Relaxed point defects in Sc2OsSi2 (C2/m)

Each is one defect in a periodic cell, named by the atoms that it adds and removes. Nearby atoms may have rearranged, and its site needn't be the most stable one. Unless it was free, the lattice is the bulk crystal's, which may come from another functional.

One Sc vacancy (Os10Sc19Si20), relaxed in r2SCAN:
49
Lattice="-4.5178 0 8.3196 1.0761 0 16.6975 0.5381 10.2132 8.3488" pbc="T T T"
Sc -1.406 0 2.67
Si -1.149 2.051 4.746
Os -0.082 0 5.259
Os -0.114 4.11 5.266
Sc -2.963 0 5.655
Sc -0.797 6.139 7.413
Sc -0.817 1.984 7.462
Si 0.008 0 9.371
Si -0.118 4.045 9.371
Si -0.058 8.17 9.358
Sc -1.032 1.992 10.985
Sc -0.977 6.11 11.023
Os -3.926 2.107 11.447
Si -2.94 0 11.73
Si -2.829 4.103 11.983
Si -0.648 0 12.953
Si -0.611 4.078 13.018
Si -0.611 8.162 13.095
Os 0.368 2.026 13.59
Os 0.424 6.103 13.615
Sc -2.482 2.02 13.959
Sc -2.452 6.137 14.002
Si -3.254 0 15.647
Si -3.331 4.066 15.649
Si -3.322 8.144 15.632
Sc -0.185 0 15.742
Sc -0.259 4.074 15.762
Sc -0.279 8.229 15.81
Sc -2.586 2.043 17.604
Sc -2.657 6.092 17.6
Si 0.48 2.043 17.706
Si 0.421 6.168 17.72
Sc -0.494 8.221 19.334
Sc -0.439 4.103 19.371
Os -3.273 0 19.777
Os -3.31 4.067 19.755
Os -3.388 8.106 19.796
Si -2.291 6.11 20.332
Si -2.292 2.036 20.374
Si -0.073 6.135 21.367
Os 0.906 8.187 21.938
Sc -1.944 8.193 22.308
Sc -1.914 4.077 22.35
Si -2.784 2.069 23.98
Si -2.793 6.147 23.997
Sc -2.119 4.121 25.949
Sc -2.048 8.17 25.953
Os -2.772 6.146 28.104
Si -1.753 8.177 28.722

One Os vacancy (Os9Sc20Si20, net moment 0.9 μB), relaxed in r2SCAN:
49
Lattice="-4.5178 0 8.3196 1.0761 0 16.6975 0.5381 10.2132 8.3488" pbc="T T T"
Sc -1.467 0 2.725
Si -1.105 1.933 4.701
Os -0.113 4.022 5.252
Sc -2.987 0 5.645
Sc -0.806 6.12 7.422
Sc -0.843 2.113 7.467
Sc -3.145 0 9.223
Si -0.138 0 9.343
Si -0.111 4.099 9.369
Si -0.126 8.169 9.363
Sc -0.965 2.046 11.022
Sc -0.976 6.173 11.053
Os -3.829 2.065 11.379
Si -2.999 0 12.009
Si -2.812 4.105 11.986
Si -0.567 8.28 13.049
Si -0.666 0 13.081
Si -0.592 4.105 13.057
Os 0.42 2.041 13.605
Os 0.425 6.191 13.6
Sc -2.468 2.022 13.974
Sc -2.464 6.141 13.978
Si -3.304 4.093 15.643
Si -3.322 8.176 15.646
Si -3.252 0 15.702
Sc -0.266 0 15.783
Sc -0.268 4.093 15.77
Sc -0.305 8.101 15.816
Sc -2.637 2.026 17.586
Sc -2.635 6.13 17.587
Si 0.412 2.044 17.711
Si 0.427 6.114 17.718
Sc -0.438 4.041 19.402
Sc -0.427 8.167 19.371
Os -3.291 8.148 19.728
Os -3.402 0 19.786
Os -3.332 4.09 19.763
Si -2.293 2.019 20.305
Si -2.274 6.108 20.335
Si -0.054 6.108 21.406
Os 0.958 8.172 21.954
Sc -1.926 4.072 22.327
Sc -1.93 8.191 22.323
Si -2.784 2.037 23.995
Si -2.766 6.12 23.992
Sc -2.097 4.083 25.936
Sc -2.099 8.187 25.935
Os -2.794 6.124 28.111
Si -1.755 8.194 28.654

One Si vacancy (Os10Sc20Si19), relaxed in r2SCAN:
49
Lattice="-4.5178 0 8.3196 1.0761 0 16.6975 0.5381 10.2132 8.3488" pbc="T T T"
Si -1.153 2.04 4.633
Os -0.148 0 5.218
Os -0.126 4.06 5.26
Sc -3.01 0 5.614
Sc -0.792 2.1 7.341
Sc -0.814 6.118 7.435
Sc -3.286 0 9.266
Si -0.117 4.048 9.366
Si -0.134 8.158 9.371
Sc -0.995 6.109 11.019
Sc -0.911 2.001 11.071
Os -3.831 2.03 11.396
Si -2.803 0 11.993
Si -2.823 4.071 11.992
Si -0.615 8.173 12.981
Si -0.585 0 13.06
Si -0.609 4.101 13.051
Os 0.43 2.064 13.617
Os 0.412 6.153 13.609
Sc -2.453 2.019 14.014
Sc -2.471 6.117 13.987
Si -3.401 0 15.655
Si -3.299 4.092 15.655
Sc -0.254 8.113 15.69
Si -3.319 8.179 15.654
Sc -0.282 0 15.779
Sc -0.276 4.095 15.784
Sc -2.712 1.906 17.597
Sc -2.634 6.145 17.609
Si 0.404 2.055 17.72
Si 0.422 6.165 17.715
Sc -0.483 0 19.364
Sc -0.457 4.104 19.368
Sc -0.373 8.212 19.42
Os -3.293 8.183 19.745
Os -3.287 0 19.796
Os -3.332 4.111 19.766
Si -2.311 2.069 20.303
Si -2.285 6.142 20.341
Si -0.071 6.112 21.4
Os 0.968 8.149 21.966
Sc -1.933 4.096 22.336
Sc -1.915 8.194 22.363
Si -2.781 2.034 24.002
Si -2.761 6.121 24.004
Sc -2.174 8.307 25.946
Sc -2.096 4.068 25.957
Os -2.794 6.102 28.115
Si -1.773 8.145 28.651
